Relaxed structures: Cmcm V2B3(010) on R3m NiS(11-20)

6 cells of V2B3(010) on 3 of NiS(11-20), with [100] along [1-102]; the film is strained by −0.1% and −4.8% in the plane and +1.0% along its normal. The learned potential PET-MAD placed the film on the substrate, for up to three pairs of terminations. DFT then relaxed up to 6 Å on each side of the interface, with the rest of the substrate held and the rest of the film rigid, and the same atoms of each slab alone.

The interface (72 B, 27 Ni, 27 S and 48 V atoms), relaxed in r2SCAN+rVV10:
174
Lattice="2.0784 5.4683 0 -7.2745 5.4683 0 0 0 44.8" pbc="T T F"
S 0.057 0.907 6.705
S -4.1 6.375 6.705
S -0.982 6.375 6.705
Ni -5.696 4.934 7.465
Ni -2.579 4.934 7.465
Ni 0.539 4.934 7.465
Ni -1.423 1.765 8.089
Ni -5.58 7.233 8.089
Ni -2.462 7.233 8.089
S -4.158 3.82 8.415
S -1.04 3.82 8.415
S -5.197 9.288 8.415
S -5.711 6.413 10.103
S -2.593 6.413 10.103
S 0.525 6.413 10.103
Ni -4.19 4.749 10.438
Ni -1.073 4.749 10.438
Ni -5.229 10.217 10.438
Ni -0.004 1.44 11.671
S -2.671 3.628 11.671
S 0.446 3.628 11.671
Ni -4.16 6.908 11.671
Ni -1.043 6.908 11.671
S -3.71 9.097 11.671
Ni -4.16 4.748 12.917
Ni -1.043 4.748 12.917
Ni -5.199 10.217 12.917
S -5.789 6.388 13.264
S -2.671 6.388 13.264
S 0.447 6.388 13.264
S -0.576 3.637 14.804
S -3.693 3.663 14.808
S -4.744 9.116 14.808
Ni -2.07 2.027 15.141
Ni -3.121 7.496 15.136
Ni -6.231 7.482 15.172
S -0.601 0.889 16.437
Ni -5.166 4.173 16.388
Ni -2.016 4.212 16.403
Ni 1.051 4.18 16.404
S -1.638 6.374 16.385
S -4.788 6.349 16.46
Ni -2.107 2.061 17.574
Ni -3.128 7.477 17.592
Ni -6.273 7.466 17.672
S -3.642 3.655 18.003
S -0.514 3.659 18.042
S -4.668 9.106 17.96
S 0.008 6.632 19.527
S -3.074 6.577 19.638
Ni -0.614 4.658 19.912
S -6.223 6.798 19.881
Ni -2.465 8.755 19.944
Ni -4.911 9.753 19.951
V 1.294 6.022 21.347
V -1.457 6.799 21.305
V -4.353 7.605 21.329
V 0.327 3.084 21.407
V -2.576 4.093 21.374
V -5.296 5.054 21.452
B -0.616 4.956 22.045
B -1.644 2.321 22.135
B -2.381 8.635 22.058
B -5.119 9.554 22.052
B -3.407 5.867 22.174
B -6.173 6.803 22.287
B -3.063 2.717 22.992
B 0.772 4.544 22.978
B -1.993 5.436 22.988
B -3.752 9.08 22.989
B -0.292 1.813 23.064
B -4.768 6.356 23.078
V -1.139 3.633 23.887
V -3.924 4.521 23.899
V -6.697 5.428 23.919
V -0.109 6.361 23.881
V -2.875 7.264 23.891
V -5.641 8.195 23.925
B -0.285 1.802 24.785
B -3.053 2.709 24.754
B 0.761 4.541 24.753
B -2.002 5.449 24.754
B -4.774 6.358 24.792
B -3.744 9.084 24.758
B -1.672 2.257 25.642
B -0.621 4.992 25.639
B -3.386 5.898 25.643
B -2.358 8.632 25.641
B -5.128 9.547 25.647
B -6.168 6.814 25.651
V 0.244 3.168 26.511
V -2.528 4.08 26.511
V -5.299 4.991 26.511
V 1.283 5.902 26.511
V -1.488 6.814 26.511
V -4.26 7.725 26.511
B -1.662 2.257 27.38
B -0.622 4.991 27.38
B -3.394 5.902 27.38
B -6.165 6.814 27.38
B -2.355 8.636 27.38
B -5.126 9.548 27.38
B -0.276 1.801 28.32
B -3.048 2.712 28.32
B 0.763 4.535 28.32
B -2.008 5.446 28.32
B -4.78 6.358 28.32
B -3.74 9.092 28.32
V -1.143 3.624 29.015
V -3.914 4.535 29.015
V -6.685 5.447 29.015
V -0.103 6.358 29.015
V -2.874 7.269 29.015
V -5.646 8.181 29.015
V -0.277 1.801 30.654
V -3.048 2.712 30.654
V 0.763 4.535 30.654
V -2.009 5.447 30.654
V -4.78 6.358 30.654
V -3.741 9.092 30.654
B -1.143 3.624 31.348
B -3.914 4.535 31.348
B -6.685 5.447 31.348
B -0.103 6.358 31.348
B -2.875 7.269 31.348
B -5.646 8.181 31.348
B 0.244 3.169 32.289
B -2.528 4.08 32.289
B -5.299 4.992 32.289
B 1.283 5.903 32.289
B -1.488 6.814 32.289
B -4.26 7.726 32.289
V -1.662 2.257 33.158
V -0.623 4.991 33.158
V -3.394 5.903 33.158
V -6.165 6.814 33.158
V -2.355 8.637 33.158
V -5.126 9.548 33.158
B 0.244 3.169 34.025
B -2.528 4.08 34.025
B -5.299 4.991 34.025
B 1.283 5.903 34.025
B -1.489 6.814 34.025
B -4.26 7.725 34.025
B -1.143 3.624 34.892
B -3.914 4.535 34.892
B -6.685 5.447 34.892
B -0.103 6.358 34.892
B -2.875 7.269 34.892
B -5.646 8.181 34.892
V -0.276 1.802 35.723
V -3.047 2.713 35.723
V 0.763 4.536 35.723
V -2.008 5.447 35.723
V -4.779 6.359 35.723
V -3.74 9.093 35.723
B -1.142 3.623 36.636
B -3.913 4.534 36.636
B -6.685 5.446 36.636
B -0.103 6.357 36.636
B -2.874 7.269 36.636
B -5.646 8.18 36.636
B 0.244 3.165 37.598
B -2.528 4.076 37.598
B -5.299 4.987 37.598
B 1.283 5.899 37.598
B -1.488 6.81 37.598
B -4.26 7.722 37.598
V -1.663 2.255 38.157
V -0.623 4.989 38.157
V -3.395 5.901 38.157
V -6.166 6.812 38.157
V -2.355 8.635 38.157
V -5.127 9.546 38.157

The strained slab of Cmcm V2B3(010) alone (72 B and 48 V atoms), relaxed in r2SCAN+rVV10:
120
Lattice="2.0784 5.4683 0 -7.2745 5.4683 0 0 0 30.24" pbc="T T F"
V 0.261 3.17 6.745
V -2.51 4.081 6.745
V -5.282 4.993 6.745
V 1.3 5.904 6.745
V -1.471 6.816 6.745
V -4.242 7.727 6.745
B -1.644 2.259 7.347
B -0.605 4.993 7.347
B -3.376 5.904 7.347
B -6.148 6.816 7.347
B -2.337 8.638 7.347
B -5.108 9.55 7.347
B -0.258 1.803 8.289
B -3.03 2.715 8.289
B 0.781 4.537 8.289
B -1.991 5.449 8.289
B -4.762 6.36 8.289
B -3.723 9.094 8.289
V -1.125 3.626 9.187
V -3.896 4.537 9.187
V -6.667 5.449 9.187
V -0.086 6.36 9.187
V -2.857 7.271 9.187
V -5.628 8.183 9.187
B -0.259 1.803 10.047
B -3.03 2.715 10.047
B 0.781 4.537 10.047
B -1.991 5.449 10.047
B -4.762 6.36 10.047
B -3.723 9.094 10.047
B -1.644 2.259 10.923
B -0.605 4.993 10.923
B -3.376 5.904 10.923
B -6.148 6.816 10.923
B -2.337 8.638 10.923
B -5.108 9.55 10.923
V 0.261 3.17 11.793
V -2.51 4.082 11.793
V -5.282 4.993 11.793
V 1.3 5.904 11.793
V -1.471 6.816 11.793
V -4.242 7.727 11.793
B -1.644 2.259 12.662
B -0.605 4.993 12.662
B -3.376 5.904 12.662
B -6.147 6.816 12.662
B -2.337 8.638 12.662
B -5.108 9.55 12.662
B -0.259 1.803 13.603
B -3.03 2.714 13.603
B 0.78 4.537 13.603
B -1.991 5.448 13.603
B -4.762 6.36 13.603
B -3.723 9.094 13.603
V -1.125 3.626 14.297
V -3.896 4.537 14.297
V -6.667 5.449 14.297
V -0.086 6.36 14.297
V -2.857 7.271 14.297
V -5.628 8.183 14.297
V -0.259 1.803 15.937
V -3.03 2.714 15.937
V 0.78 4.537 15.937
V -1.991 5.448 15.937
V -4.762 6.36 15.937
V -3.723 9.094 15.937
B -1.125 3.626 16.63
B -3.896 4.537 16.63
B -6.667 5.449 16.63
B -0.086 6.36 16.63
B -2.857 7.271 16.63
B -5.628 8.183 16.63
B 0.261 3.171 17.572
B -2.51 4.082 17.572
B -5.281 4.994 17.572
B 1.3 5.905 17.572
B -1.471 6.816 17.572
B -4.242 7.728 17.572
V -1.644 2.259 18.44
V -0.605 4.993 18.44
V -3.376 5.905 18.44
V -6.148 6.816 18.44
V -2.337 8.639 18.44
V -5.108 9.55 18.44
B 0.261 3.17 19.307
B -2.51 4.082 19.307
B -5.281 4.993 19.307
B 1.3 5.905 19.307
B -1.471 6.816 19.307
B -4.242 7.727 19.307
B -1.125 3.626 20.175
B -3.896 4.537 20.175
B -6.667 5.449 20.175
B -0.086 6.36 20.175
B -2.857 7.271 20.175
B -5.628 8.183 20.175
V -0.258 1.804 21.005
V -3.03 2.715 21.005
V 0.781 4.538 21.005
V -1.991 5.449 21.005
V -4.762 6.361 21.005
V -3.723 9.095 21.005
B -1.125 3.625 21.918
B -3.896 4.536 21.918
B -6.667 5.448 21.918
B -0.086 6.359 21.918
B -2.857 7.27 21.918
B -5.628 8.182 21.918
B 0.261 3.166 22.88
B -2.51 4.078 22.88
B -5.281 4.989 22.88
B 1.3 5.901 22.88
B -1.471 6.812 22.88
B -4.242 7.723 22.88
V -1.645 2.257 23.439
V -0.606 4.991 23.439
V -3.377 5.903 23.439
V -6.148 6.814 23.439
V -2.338 8.637 23.439
V -5.109 9.548 23.439

The interface (72 B, 27 Ni, 27 S and 48 V atoms), relaxed in r2SCAN+rVV10:
174
Lattice="2.0784 5.4683 0 -7.2745 5.4683 0 0 0 44.8" pbc="T T F"
S -4.47 3.625 6.859
S -1.353 3.625 6.859
S -5.509 9.094 6.859
Ni -2.939 2.309 7.511
Ni 0.179 2.309 7.511
Ni -3.978 7.778 7.511
S -5.582 6.426 8.412
S -2.464 6.426 8.412
S 0.654 6.426 8.412
Ni -4.292 4.643 8.827
Ni -1.174 4.643 8.827
Ni -5.331 10.111 8.827
Ni 0.06 1.426 10.075
S -2.753 3.626 10.11
S 0.365 3.626 10.11
Ni -4.096 6.894 10.075
Ni -0.979 6.894 10.075
S -3.792 9.094 10.11
Ni -4.197 4.761 11.322
Ni -1.079 4.761 11.322
Ni -5.236 10.229 11.322
S -5.789 6.388 11.672
S -2.671 6.388 11.672
S 0.447 6.388 11.672
S -3.71 3.654 13.22
S -0.593 3.654 13.22
S -4.75 9.122 13.22
Ni -2.082 2.014 13.567
Ni -6.239 7.483 13.567
Ni -3.121 7.483 13.567
S -0.589 0.89 14.797
Ni -5.213 4.165 14.791
Ni -2.074 4.164 14.781
Ni 1.058 4.168 14.828
S -4.751 6.364 14.804
S -1.657 6.366 14.894
Ni -6.271 7.479 16.047
Ni -2.058 2.029 16.066
Ni -3.145 7.496 16.108
S -3.663 3.685 16.329
S -0.559 3.677 16.381
S -4.731 9.046 16.474
Ni -3.717 5.218 17.823
S -5.769 6.184 17.849
S 0.486 6.406 17.969
Ni -5.199 10.197 18.332
Ni -1.067 5.092 18.737
S -2.688 6.862 18.701
S 0.425 3.488 19.311
S -2.766 3.989 19.355
Ni -0.755 7.376 19.435
Ni -0.12 1.43 19.534
Ni -4.778 6.382 19.755
S -3.822 9.143 19.962
V -1.126 3.578 21.139
V -2.876 7.208 21.231
V -3.942 4.423 21.27
V -6.674 5.334 21.331
V -0.078 6.216 21.308
V -5.657 8.18 21.254
B -0.28 1.724 21.919
B -3.04 2.583 21.947
B -4.776 6.287 21.909
B 0.78 4.467 22.043
B -1.999 5.374 21.978
B -3.734 8.991 22.111
B -1.652 2.172 22.85
B -0.629 4.891 22.893
B -3.396 5.826 22.861
B -6.154 6.75 22.866
B -2.327 8.533 22.896
B -5.123 9.461 22.941
V 0.253 3.084 23.773
V -2.529 3.99 23.754
V -5.289 4.912 23.792
V 1.298 5.823 23.776
V -1.483 6.721 23.765
V -4.257 7.628 23.789
B -1.653 2.175 24.621
B -0.621 4.9 24.637
B -3.39 5.811 24.627
B -6.159 6.731 24.629
B -2.341 8.547 24.642
B -5.122 9.457 24.659
B -0.27 1.715 25.512
B -3.036 2.624 25.511
B 0.765 4.449 25.517
B -2.007 5.356 25.509
B -4.773 6.272 25.515
B -3.729 9.005 25.518
V -1.136 3.536 26.381
V -3.908 4.448 26.381
V -6.679 5.359 26.381
V -0.097 6.271 26.381
V -2.868 7.182 26.381
V -5.639 8.093 26.381
B -0.27 1.713 27.249
B -3.042 2.625 27.249
B 0.769 4.448 27.249
B -2.002 5.359 27.249
B -4.774 6.27 27.249
B -3.734 9.005 27.249
B -1.656 2.169 28.191
B -0.617 4.903 28.191
B -3.388 5.815 28.191
B -6.159 6.726 28.191
B -2.349 8.549 28.191
B -5.12 9.46 28.191
V 0.249 3.081 28.885
V -2.522 3.992 28.885
V -5.293 4.904 28.885
V 1.288 5.815 28.885
V -1.483 6.726 28.885
V -4.254 7.638 28.885
V -1.656 2.169 30.524
V -0.617 4.903 30.524
V -3.388 5.815 30.524
V -6.16 6.726 30.524
V -2.349 8.549 30.524
V -5.12 9.46 30.524
B 0.249 3.081 31.218
B -2.522 3.992 31.218
B -5.294 4.903 31.218
B 1.288 5.815 31.218
B -1.483 6.726 31.218
B -4.254 7.638 31.218
B -1.136 3.537 32.16
B -3.907 4.449 32.16
B -6.679 5.36 32.16
B -0.097 6.271 32.16
B -2.868 7.183 32.16
B -5.639 8.094 32.16
V -0.27 1.714 33.028
V -3.042 2.626 33.028
V 0.769 4.448 33.028
V -2.002 5.36 33.028
V -4.774 6.271 33.028
V -3.735 9.005 33.028
B -1.136 3.537 33.895
B -3.908 4.448 33.895
B -6.679 5.36 33.895
B -0.097 6.271 33.895
B -2.868 7.182 33.895
B -5.639 8.094 33.895
B 0.249 3.081 34.763
B -2.522 3.992 34.763
B -5.293 4.904 34.763
B 1.288 5.815 34.763
B -1.483 6.726 34.763
B -4.254 7.638 34.763
V -1.656 2.17 35.593
V -0.617 4.904 35.593
V -3.388 5.816 35.593
V -6.159 6.727 35.593
V -2.349 8.55 35.593
V -5.12 9.461 35.593
B 0.249 3.08 36.506
B -2.522 3.991 36.506
B -5.293 4.903 36.506
B 1.288 5.814 36.506
B -1.483 6.725 36.506
B -4.254 7.637 36.506
B -1.136 3.533 37.468
B -3.907 4.444 37.468
B -6.679 5.356 37.468
B -0.097 6.267 37.468
B -2.868 7.178 37.468
B -5.639 8.09 37.468
V -0.271 1.712 38.027
V -3.042 2.624 38.027
V 0.768 4.446 38.027
V -2.003 5.358 38.027
V -4.774 6.269 38.027
V -3.735 9.003 38.027

The interface (72 B, 27 Ni, 27 S and 48 V atoms), relaxed in r2SCAN+rVV10:
174
Lattice="2.0784 5.4683 0 -7.2745 5.4683 0 0 0 44.8" pbc="T T F"
S -6.166 6.144 6.689
S -3.049 6.144 6.689
S 0.069 6.144 6.689
Ni -4.642 4.707 7.322
Ni -1.525 4.707 7.322
Ni 1.593 4.707 7.322
S -3.1 3.534 8.242
S 0.018 3.534 8.242
S -4.139 9.002 8.242
Ni -0.121 1.38 8.444
Ni -4.278 6.848 8.444
Ni -1.16 6.848 8.444
Ni -4.148 4.801 9.787
Ni -1.03 4.801 9.787
Ni -5.187 10.269 9.787
S -5.815 6.415 10.008
S -2.697 6.415 10.008
S 0.42 6.415 10.008
S -3.71 3.654 11.591
S -0.593 3.654 11.591
S -4.75 9.122 11.591
Ni -2.082 2.014 11.938
Ni -6.239 7.483 11.938
Ni -3.121 7.483 11.938
S -0.593 0.894 13.184
Ni -5.2 4.174 13.184
Ni -2.082 4.174 13.184
Ni 1.036 4.174 13.184
S -4.75 6.362 13.184
S -1.632 6.362 13.184
Ni -2.082 2.014 14.431
Ni -6.239 7.483 14.431
Ni -3.121 7.483 14.431
S -3.694 3.664 14.762
S -0.589 3.665 14.759
S -4.752 9.066 14.862
S -5.8 6.212 16.317
S 0.409 6.423 16.327
S -2.7 6.514 16.362
Ni -4.055 4.825 16.569
Ni -1.086 4.794 16.607
Ni -5.324 10.239 16.636
S 0.351 3.623 17.846
Ni 0.041 1.429 17.851
Ni -4.175 6.878 17.948
Ni -1.129 6.869 17.879
S -3.037 3.57 18.032
Ni -1.235 4.488 19.087
Ni -4.439 4.749 19.201
S -1.536 1.171 19.322
S -4.086 8.972 19.363
S -2.638 6.079 19.541
S -5.72 6.649 19.501
Ni 1.21 4.528 19.728
V -6.044 5.344 21.337
V -5.02 8.074 21.314
V -0.553 3.541 21.402
V -3.222 4.506 21.378
V 0.507 6.305 21.473
V -2.253 7.217 21.461
B 1.378 4.443 22.049
B 0.33 1.719 22.143
B -2.433 2.662 22.127
B -1.366 5.381 22.176
B -4.143 6.289 22.155
B -3.096 9.03 22.162
B -1.039 2.2 23.048
B -3.789 3.129 23.048
B 0.016 4.892 23.033
B -2.755 5.842 23.043
B -5.546 6.725 23.017
B -4.515 9.465 23.006
V -0.172 0.351 23.905
V 0.877 3.091 23.907
V -1.893 4.012 23.929
V -4.673 4.924 23.911
V -0.854 6.751 23.925
V -3.632 7.657 23.913
B -1.031 2.184 24.786
B -3.802 3.103 24.788
B 0.01 4.912 24.781
B -2.764 5.834 24.785
B -5.536 6.74 24.773
B -4.501 9.475 24.768
B 0.355 1.725 25.655
B -2.416 2.643 25.663
B 1.395 4.461 25.658
B -1.376 5.376 25.659
B -4.153 6.288 25.659
B -3.115 9.022 25.658
V -0.513 3.552 26.525
V -3.284 4.463 26.525
V -6.056 5.375 26.525
V 0.526 6.286 26.525
V -2.245 7.197 26.525
V -5.016 8.109 26.525
B 0.353 1.729 27.393
B -2.418 2.64 27.393
B 1.392 4.463 27.393
B -1.379 5.374 27.393
B -4.15 6.286 27.393
B -3.111 9.02 27.393
B -1.033 2.185 28.334
B -3.804 3.096 28.334
B 0.006 4.919 28.334
B -2.765 5.83 28.334
B -5.536 6.741 28.334
B -4.497 9.476 28.334
V -0.167 0.362 29.028
V 0.872 3.096 29.028
V -1.899 4.008 29.028
V -4.67 4.919 29.028
V -0.86 6.742 29.028
V -3.631 7.653 29.028
V -1.033 2.185 30.668
V -3.804 3.096 30.668
V 0.006 4.919 30.668
V -2.765 5.83 30.668
V -5.536 6.741 30.668
V -4.497 9.476 30.668
B -0.167 0.362 31.362
B 0.872 3.096 31.362
B -1.899 4.007 31.362
B -4.67 4.919 31.362
B -0.86 6.741 31.362
B -3.631 7.653 31.362
B -0.513 3.552 32.303
B -3.284 4.464 32.303
B -6.055 5.375 32.303
B 0.526 6.287 32.303
B -2.245 7.198 32.303
B -5.016 8.109 32.303
V 0.353 1.729 33.172
V -2.418 2.641 33.172
V 1.392 4.464 33.172
V -1.379 5.375 33.172
V -4.151 6.286 33.172
V -3.111 9.021 33.172
B -0.513 3.552 34.038
B -3.284 4.463 34.038
B -6.056 5.375 34.038
B 0.526 6.286 34.038
B -2.245 7.198 34.038
B -5.016 8.109 34.038
B -0.167 0.362 34.906
B 0.872 3.096 34.906
B -1.899 4.008 34.906
B -4.67 4.919 34.906
B -0.86 6.742 34.906
B -3.631 7.653 34.906
V -1.033 2.186 35.736
V -3.804 3.097 35.736
V 0.007 4.92 35.736
V -2.765 5.831 35.736
V -5.536 6.742 35.736
V -4.497 9.477 35.736
B -0.167 0.361 36.649
B 0.872 3.095 36.649
B -1.899 4.007 36.649
B -4.67 4.918 36.649
B -0.86 6.741 36.649
B -3.631 7.652 36.649
B -0.513 3.548 37.612
B -3.284 4.46 37.612
B -6.055 5.371 37.612
B 0.526 6.282 37.612
B -2.245 7.194 37.612
B -5.016 8.105 37.612
V 0.352 1.728 38.17
V -2.419 2.639 38.17
V 1.391 4.462 38.17
V -1.38 5.373 38.17
V -4.151 6.285 38.17
V -3.112 9.019 38.17
